Relaxed structures from a DFT study of SiH3(NMe2) adsorbed on α-quartz SiO2(0001) with 9.7 geminal silanols per nm²

They can include metastable forms and reference structures, such as a clean host or a free molecule. Learned potentials proposed many of the starting structures, and made any amorphous part.

A slab (C2H37NO84Si36), relaxed in r2SCAN+rVV10 with the first 56 atoms held:
160
Lattice="12.8783 0 0 -6.4392 11.153 0 0 0 30" pbc="T T F"
O 4.898 0.035 5
H 0.004 0.703 5.009
O 0.299 1.628 5
H 8.283 2.296 5.009
O 8.578 3.221 5
H 3.683 3.89 5.009
O 3.978 4.815 5
H -0.916 5.483 5.009
O -0.621 6.408 5
H 7.363 7.076 5.009
O 7.658 8.001 5
H 2.764 8.669 5.009
O 3.058 9.595 5
H -1.836 10.263 5.009
H 6.634 0.006 5.192
H 2.035 1.599 5.192
H 10.314 3.192 5.192
H 5.714 4.786 5.192
H 1.115 6.379 5.192
H -3.485 7.972 5.192
H 4.794 9.565 5.192
O 7.541 0.274 5.441
O 2.942 1.867 5.441
O -1.658 3.46 5.441
O 6.621 5.053 5.441
O 2.022 6.647 5.441
O -2.578 8.24 5.441
O 5.701 9.833 5.441
Si 4.106 0.968 6.098
Si -0.493 2.562 6.098
Si 7.786 4.155 6.098
Si 3.187 5.748 6.098
Si -1.413 7.341 6.098
Si 6.866 8.935 6.098
Si 2.267 10.528 6.098
O 9.677 0.513 6.697
O 5.077 2.107 6.697
O 0.478 3.7 6.697
O 8.757 5.293 6.697
O 4.157 6.887 6.697
O -0.442 8.48 6.697
O -5.042 10.073 6.697
O -0.869 1.538 7.291
O 7.41 3.131 7.291
O 2.81 4.724 7.291
O -1.789 6.317 7.291
O 6.49 7.911 7.291
O 1.891 9.504 7.291
O -2.709 11.097 7.291
Si 10.744 0.739 7.89
Si 6.144 2.333 7.89
Si 1.545 3.926 7.89
Si -3.054 5.519 7.89
Si 5.224 7.113 7.89
Si 0.625 8.706 7.89
Si -3.974 10.299 7.89
O 6.613 0.914 8.492
O 2.019 2.512 8.497
O 10.291 4.096 8.484
O 5.694 5.692 8.482
O 1.09 7.286 8.49
O -3.497 8.882 8.489
O 4.799 10.47 8.464
O 10.067 1.567 9.098
O 5.463 3.167 9.094
O 0.86 4.767 9.093
O 9.154 6.359 9.098
O 4.538 7.943 9.09
O -0.055 9.541 9.095
O -4.653 11.136 9.092
Si 1.748 1.473 9.706
Si 10.022 3.063 9.697
Si 5.424 4.661 9.695
Si 0.822 6.259 9.708
Si -3.763 7.853 9.707
Si 4.501 9.444 9.673
Si -0.104 11.033 9.703
O 3.036 9.677 10.303
O 4.881 0.08 10.374
O 0.291 1.677 10.374
O 8.565 3.261 10.366
O 3.974 4.864 10.377
O -0.614 6.482 10.415
O 7.659 8.065 10.377
O 7.468 0.113 10.835
O 2.887 1.704 10.832
O -1.714 3.303 10.816
O 6.57 4.901 10.809
O 1.976 6.496 10.817
O -2.624 8.095 10.83
O 5.62 9.665 10.815
Si 4.176 1.003 11.502
Si -0.418 2.617 11.482
Si 7.863 4.21 11.472
Si 3.269 5.81 11.483
Si -1.331 7.424 11.523
Si 6.932 9.006 11.473
Si 2.35 10.582 11.452
O 9.853 0.529 11.962
O 5.253 2.088 12.016
O 0.658 3.708 11.987
O 8.947 5.296 11.965
O 4.34 6.902 11.989
O -4.914 10.137 11.967
O -0.27 8.511 12.057
O 1.962 9.695 12.739
O 3.714 0.164 12.801
O -0.876 1.794 12.796
O 7.406 3.396 12.79
O 2.812 4.987 12.799
O -1.808 6.583 12.821
O 6.498 8.173 12.793
Si 10.747 0.888 13.267
Si 6.173 2.474 13.294
Si 1.565 4.075 13.279
Si -3.048 5.652 13.276
Si 5.254 7.261 13.278
Si 0.687 8.877 13.318
Si -4.003 10.449 13.275
O 6.935 1.257 14.031
O 2.299 2.837 14.015
O -2.293 4.41 13.991
O 5.996 6.008 13.987
O -3.389 9.156 14.005
O 5.041 10.795 13.993
H 0.981 6.711 14.139
O 1.368 7.607 14.068
H -3.824 8.29 14.107
H 6.583 0.344 14.181
H 8.855 1.599 14.245
H 1.899 1.954 14.168
H 10.178 3.538 14.168
H -0.328 4.787 14.24
H 5.588 5.135 14.164
H 7.907 6.284 14.247
H 4.638 9.922 14.167
H 0.581 0.05 14.271
O 1.534 0.245 14.267
O 9.814 1.786 14.267
H 4.293 3.189 14.283
O 5.246 3.386 14.292
O 0.627 4.982 14.271
O 8.859 6.498 14.287
H 3.374 7.95 14.279
O 4.328 8.145 14.299
O -0.087 9.864 14.335
H -0.625 9.511 15.136
H -0.631 7.097 16.049
H -2.37 7.436 15.956
H 4.054 0.203 16.137
C -1.464 7.618 16.531
N -1.177 9.056 16.579
H -3.793 9.441 16.747
H 0.893 8.806 16.86
Si -2.511 10.136 16.972
C 0.056 9.331 17.33
H 0.276 10.4 17.312
H -1.592 7.19 17.533
H -0.02 9.007 18.375
H -2.405 10.535 18.402

A slab (C2H37NO84Si36), relaxed in r2SCAN+rVV10 with the first 56 atoms held:
160
Lattice="12.8783 0 0 -6.4392 11.153 0 0 0 30" pbc="T T F"
O 4.898 0.035 5
H 0.004 0.703 5.009
O 0.299 1.628 5
H 8.283 2.296 5.009
O 8.578 3.221 5
H 3.683 3.89 5.009
O 3.978 4.815 5
H -0.916 5.483 5.009
O -0.621 6.408 5
H 7.363 7.076 5.009
O 7.658 8.001 5
H 2.764 8.669 5.009
O 3.058 9.595 5
H -1.836 10.263 5.009
H 6.634 0.006 5.192
H 2.035 1.599 5.192
H 10.314 3.192 5.192
H 5.714 4.786 5.192
H 1.115 6.379 5.192
H -3.485 7.972 5.192
H 4.794 9.565 5.192
O 7.541 0.274 5.441
O 2.942 1.867 5.441
O -1.658 3.46 5.441
O 6.621 5.053 5.441
O 2.022 6.647 5.441
O -2.578 8.24 5.441
O 5.701 9.833 5.441
Si 4.106 0.968 6.098
Si -0.493 2.562 6.098
Si 7.786 4.155 6.098
Si 3.187 5.748 6.098
Si -1.413 7.341 6.098
Si 6.866 8.935 6.098
Si 2.267 10.528 6.098
O 9.677 0.513 6.697
O 5.077 2.107 6.697
O 0.478 3.7 6.697
O 8.757 5.293 6.697
O 4.157 6.887 6.697
O -0.442 8.48 6.697
O -5.042 10.073 6.697
O -0.869 1.538 7.291
O 7.41 3.131 7.291
O 2.81 4.724 7.291
O -1.789 6.317 7.291
O 6.49 7.911 7.291
O 1.891 9.504 7.291
O -2.709 11.097 7.291
Si 10.744 0.739 7.89
Si 6.144 2.333 7.89
Si 1.545 3.926 7.89
Si -3.054 5.519 7.89
Si 5.224 7.113 7.89
Si 0.625 8.706 7.89
Si -3.974 10.299 7.89
O 6.644 0.911 8.46
O 2.012 2.506 8.493
O 10.3 4.107 8.502
O 5.69 5.69 8.485
O 1.095 7.285 8.484
O -3.509 8.879 8.488
O 4.784 10.476 8.491
O 10.062 1.577 9.091
O 5.467 3.159 9.099
O 0.864 4.759 9.094
O 9.137 6.363 9.092
O 4.556 7.954 9.099
O -0.064 9.536 9.088
O -4.654 11.133 9.096
Si 1.732 1.472 9.703
Si 10.024 3.065 9.708
Si 5.421 4.656 9.697
Si 0.823 6.253 9.695
Si -3.777 7.855 9.708
Si 4.516 9.448 9.708
Si -0.102 11.037 9.666
O 4.869 0.127 10.283
O 0.275 1.669 10.37
O 8.564 3.271 10.37
O 3.961 4.85 10.362
O -0.627 6.455 10.376
O 7.671 8.088 10.422
O 3.057 9.661 10.374
O 7.449 0.1 10.816
O 2.861 1.707 10.838
O -1.72 3.287 10.841
O 6.561 4.897 10.817
O 1.968 6.491 10.811
O -2.621 8.091 10.815
O 5.652 9.691 10.834
Si 4.188 1.022 11.442
Si -0.43 2.581 11.505
Si 7.858 4.209 11.481
Si 3.26 5.795 11.471
Si -1.331 7.402 11.482
Si 6.946 9.025 11.531
Si 2.324 10.597 11.472
O 9.787 0.584 11.964
O 5.25 2.122 11.958
O 0.646 3.664 12.024
O 8.935 5.298 11.986
O 4.347 6.878 11.964
O -0.258 8.492 11.988
O -4.885 10.119 12.08
O 3.813 0.12 12.721
O -0.888 1.73 12.8
O 7.401 3.383 12.794
O 2.803 4.976 12.785
O -1.789 6.578 12.796
O 6.466 8.173 12.822
O 1.898 9.76 12.791
Si 10.697 0.883 13.276
Si 6.144 2.477 13.263
Si 1.572 4.055 13.295
Si -3.034 5.664 13.277
Si 5.23 7.237 13.275
Si 0.656 8.847 13.278
Si -3.894 10.461 13.322
O 6.875 1.23 13.989
O 2.338 2.841 14.033
O -2.295 4.428 14.01
O 5.992 5.997 13.987
O 1.398 7.591 13.982
O -3.207 9.178 14.042
O 4.829 10.737 14.024
H -3.608 8.29 14.133
H 4.406 9.862 14.097
H 6.472 0.357 14.164
H 1.996 1.928 14.2
H 4.255 3.189 14.248
H 10.183 3.544 14.162
H 5.585 5.124 14.167
H 7.949 6.372 14.235
H 0.989 6.72 14.161
H 3.304 7.855 14.247
H 8.861 1.661 14.284
O 9.814 1.855 14.263
O 5.214 3.376 14.265
H -0.309 4.778 14.274
O 0.646 4.968 14.294
O 8.904 6.565 14.273
O 4.254 8.075 14.288
H -1.222 9.527 14.287
O -0.269 9.727 14.302
O 1.8 0.279 14.379
H -4.937 11.055 15.289
H 6.249 9.188 15.636
H 7.791 8.494 16.175
H 12.084 0.283 16.266
C 6.967 9.152 16.457
N -5.406 10.508 16.716
C -0.058 0.275 17.071
H 0.336 1.285 17.197
H -2.959 9.707 17.151
H 6.464 8.727 17.334
H 2.903 0.862 17.726
Si -3.981 10.603 17.733
H 5.88 11.127 18
H -4.278 10.185 19.13

A slab (C2H37NO84Si36), relaxed in r2SCAN+rVV10 with the first 56 atoms held:
160
Lattice="12.8783 0 0 -6.4392 11.153 0 0 0 30" pbc="T T F"
O 4.898 0.035 5
H 0.004 0.703 5.009
O 0.299 1.628 5
H 8.283 2.296 5.009
O 8.578 3.221 5
H 3.683 3.89 5.009
O 3.978 4.815 5
H -0.916 5.483 5.009
O -0.621 6.408 5
H 7.363 7.076 5.009
O 7.658 8.001 5
H 2.764 8.669 5.009
O 3.058 9.595 5
H -1.836 10.263 5.009
H 6.634 0.006 5.192
H 2.035 1.599 5.192
H 10.314 3.192 5.192
H 5.714 4.786 5.192
H 1.115 6.379 5.192
H -3.485 7.972 5.192
H 4.794 9.565 5.192
O 7.541 0.274 5.441
O 2.942 1.867 5.441
O -1.658 3.46 5.441
O 6.621 5.053 5.441
O 2.022 6.647 5.441
O -2.578 8.24 5.441
O 5.701 9.833 5.441
Si 4.106 0.968 6.098
Si -0.493 2.562 6.098
Si 7.786 4.155 6.098
Si 3.187 5.748 6.098
Si -1.413 7.341 6.098
Si 6.866 8.935 6.098
Si 2.267 10.528 6.098
O 9.677 0.513 6.697
O 5.077 2.107 6.697
O 0.478 3.7 6.697
O 8.757 5.293 6.697
O 4.157 6.887 6.697
O -0.442 8.48 6.697
O -5.042 10.073 6.697
O -0.869 1.538 7.291
O 7.41 3.131 7.291
O 2.81 4.724 7.291
O -1.789 6.317 7.291
O 6.49 7.911 7.291
O 1.891 9.504 7.291
O -2.709 11.097 7.291
Si 10.744 0.739 7.89
Si 6.144 2.333 7.89
Si 1.545 3.926 7.89
Si -3.054 5.519 7.89
Si 5.224 7.113 7.89
Si 0.625 8.706 7.89
Si -3.974 10.299 7.89
O 6.61 0.913 8.487
O 2.021 2.509 8.49
O 10.321 4.097 8.462
O 5.693 5.695 8.495
O 1.1 7.293 8.499
O -3.508 8.876 8.485
O 4.774 10.47 8.479
O 10.061 1.569 9.091
O 5.465 3.167 9.096
O 0.866 4.764 9.093
O 9.147 6.346 9.098
O 4.541 7.946 9.094
O -0.06 9.547 9.093
O -4.645 11.14 9.097
Si 1.756 1.48 9.707
Si 10.023 3.071 9.671
Si 5.416 4.659 9.705
Si 0.829 6.253 9.708
Si -3.777 7.842 9.697
Si 4.502 9.441 9.694
Si -0.099 11.04 9.705
O 8.556 3.305 10.296
O 4.903 0.11 10.409
O 0.3 1.694 10.379
O 3.961 4.857 10.377
O -0.628 6.46 10.376
O 7.642 8.037 10.365
O 3.053 9.646 10.378
O 7.492 0.124 10.815
O 2.895 1.723 10.83
O -1.738 3.294 10.815
O 6.548 4.889 10.839
O 1.967 6.48 10.836
O -2.636 8.081 10.817
O 5.649 9.683 10.806
Si 4.187 1.048 11.521
Si -0.428 2.633 11.476
Si 7.871 4.202 11.45
Si 3.257 5.778 11.505
Si -1.339 7.398 11.484
Si 6.943 8.992 11.468
Si 2.346 10.592 11.482
O 9.855 0.534 11.988
O 0.603 3.763 11.976
O 8.933 5.302 11.966
O 4.335 6.862 12.02
O -0.267 8.491 11.991
O -4.849 10.075 11.956
O 5.248 2.134 12.057
O 7.486 3.306 12.732
O 3.711 0.204 12.816
O -0.866 1.799 12.794
O 2.796 4.936 12.805
O -1.796 6.571 12.796
O 6.483 8.184 12.788
O 1.889 9.772 12.798
Si 10.768 0.889 13.278
Si 6.2 2.509 13.318
Si 1.517 4.07 13.283
Si -3.052 5.665 13.268
Si 5.253 7.261 13.294
Si 0.642 8.861 13.281
Si -3.968 10.428 13.272
O 2.12 2.78 14.024
O -2.317 4.421 13.999
O 6.015 6.053 14.045
O 1.382 7.622 14.011
O -3.215 9.182 13.982
O 5.068 10.787 13.987
O 6.862 1.251 14.1
H 1.695 1.908 14.116
H 6.473 0.356 14.179
H 10.158 3.548 14.171
H 5.68 5.124 14.155
H 7.931 6.381 14.239
H 0.983 6.739 14.164
H -3.624 8.312 14.162
H 4.659 9.915 14.162
H -5.897 11.058 14.232
O 1.494 0.117 14.279
H 8.889 1.581 14.285
O 9.843 1.773 14.301
O 5.425 3.529 14.302
H -0.327 4.835 14.29
O 0.627 5.029 14.277
O 8.891 6.561 14.267
H 3.363 7.978 14.263
O 4.318 8.169 14.29
H -1.246 9.571 14.257
O -0.291 9.765 14.278
H 4.933 3.227 15.153
H 4.111 0.551 15.843
H 2.731 4.238 16.397
H 4.264 5.116 16.538
H 2.118 1.765 16.616
N 4.429 3.025 16.653
Si 3.554 1.509 16.827
H 6.328 3.882 16.949
C 3.689 4.265 16.915
H 6.291 2.119 17.045
C 5.746 3.028 17.305
H 3.512 4.423 17.986
H 3.774 0.961 18.194
H 5.663 3.09 18.397

A slab (C2H37NO84Si36), relaxed in r2SCAN+rVV10 with the first 56 atoms held:
160
Lattice="12.8783 0 0 -6.4392 11.153 0 0 0 30" pbc="T T F"
O 4.898 0.035 5
H 0.004 0.703 5.009
O 0.299 1.628 5
H 8.283 2.296 5.009
O 8.578 3.221 5
H 3.683 3.89 5.009
O 3.978 4.815 5
H -0.916 5.483 5.009
O -0.621 6.408 5
H 7.363 7.076 5.009
O 7.658 8.001 5
H 2.764 8.669 5.009
O 3.058 9.595 5
H -1.836 10.263 5.009
H 6.634 0.006 5.192
H 2.035 1.599 5.192
H 10.314 3.192 5.192
H 5.714 4.786 5.192
H 1.115 6.379 5.192
H -3.485 7.972 5.192
H 4.794 9.565 5.192
O 7.541 0.274 5.441
O 2.942 1.867 5.441
O -1.658 3.46 5.441
O 6.621 5.053 5.441
O 2.022 6.647 5.441
O -2.578 8.24 5.441
O 5.701 9.833 5.441
Si 4.106 0.968 6.098
Si -0.493 2.562 6.098
Si 7.786 4.155 6.098
Si 3.187 5.748 6.098
Si -1.413 7.341 6.098
Si 6.866 8.935 6.098
Si 2.267 10.528 6.098
O 9.677 0.513 6.697
O 5.077 2.107 6.697
O 0.478 3.7 6.697
O 8.757 5.293 6.697
O 4.157 6.887 6.697
O -0.442 8.48 6.697
O -5.042 10.073 6.697
O -0.869 1.538 7.291
O 7.41 3.131 7.291
O 2.81 4.724 7.291
O -1.789 6.317 7.291
O 6.49 7.911 7.291
O 1.891 9.504 7.291
O -2.709 11.097 7.291
Si 10.744 0.739 7.89
Si 6.144 2.333 7.89
Si 1.545 3.926 7.89
Si -3.054 5.519 7.89
Si 5.224 7.113 7.89
Si 0.625 8.706 7.89
Si -3.974 10.299 7.89
O 6.613 0.911 8.481
O 2.019 2.508 8.488
O 10.296 4.097 8.481
O 5.696 5.693 8.487
O 1.097 7.287 8.487
O -3.503 8.88 8.489
O 4.786 10.473 8.48
O 10.066 1.572 9.096
O 5.466 3.167 9.096
O 0.866 4.762 9.095
O 9.146 6.353 9.096
O 4.545 7.948 9.094
O -0.055 9.54 9.095
O -4.652 11.136 9.095
Si 1.75 1.476 9.701
Si 10.026 3.068 9.697
Si 5.426 4.662 9.7
Si 0.828 6.255 9.701
Si -3.773 7.846 9.702
Si 4.51 9.444 9.694
Si -0.097 11.035 9.697
O 4.891 0.088 10.374
O 0.297 1.685 10.377
O 8.574 3.276 10.372
O 3.976 4.87 10.379
O -0.623 6.463 10.38
O 7.652 8.05 10.377
O 3.056 9.664 10.36
O 7.485 0.126 10.813
O 2.891 1.711 10.822
O -1.708 3.311 10.812
O 6.569 4.896 10.82
O 1.971 6.491 10.82
O -2.632 8.08 10.823
O 5.65 9.675 10.818
Si 4.189 1.027 11.488
Si -0.411 2.631 11.481
Si 7.868 4.214 11.484
Si 3.268 5.811 11.489
Si -1.333 7.4 11.491
Si 6.945 8.993 11.487
Si 2.346 10.598 11.473
O 9.845 0.547 11.983
O 5.263 2.116 11.996
O 0.659 3.725 11.987
O 8.936 5.31 11.988
O 4.336 6.906 11.996
O -0.27 8.497 12.002
O -4.86 10.086 11.987
O 3.738 0.196 12.8
O -0.867 1.808 12.796
O 7.423 3.384 12.797
O 2.819 4.981 12.802
O -1.782 6.567 12.802
O 6.497 8.166 12.802
O 1.902 9.75 12.772
Si 10.772 0.884 13.271
Si 6.178 2.475 13.287
Si 1.569 4.075 13.284
Si -3.034 5.663 13.285
Si 5.249 7.258 13.29
Si 0.658 8.856 13.284
Si -3.952 10.444 13.282
O 5.104 10.771 13.923
O 6.923 1.23 14.001
O 2.306 2.821 13.992
O -2.298 4.411 13.998
O 5.996 6.008 13.996
O 1.4 7.604 13.992
O -3.215 9.196 14.001
H 6.522 0.359 14.195
H 1.895 1.953 14.178
H 10.172 3.544 14.187
H 5.588 5.139 14.184
H 0.987 6.739 14.187
H -3.623 8.327 14.185
H 4.67 9.933 14.174
H -5.839 11.149 14.25
O 1.555 0.188 14.286
H 8.907 1.546 14.315
O 9.859 1.755 14.313
H 4.299 3.18 14.286
O 5.253 3.374 14.295
H -0.309 4.775 14.286
O 0.645 4.969 14.296
H 7.965 6.366 14.281
O 8.919 6.56 14.293
H 3.369 7.972 14.288
O 4.328 8.145 14.311
H -1.215 9.564 14.284
O -0.26 9.755 14.298
H 2.599 10.254 15.365
H 12.196 0.994 16.228
H 6.243 9.611 16.179
Si 2.982 10.294 16.814
C 11.624 0.784 17.144
H 5.179 8.575 17.142
C 5.64 9.561 17.099
N 4.631 10.599 17.147
H 10.83 1.529 17.218
H 8.614 0.228 17.422
H 2.632 8.964 17.37
H 6.327 9.659 17.947
H 12.302 0.918 17.995
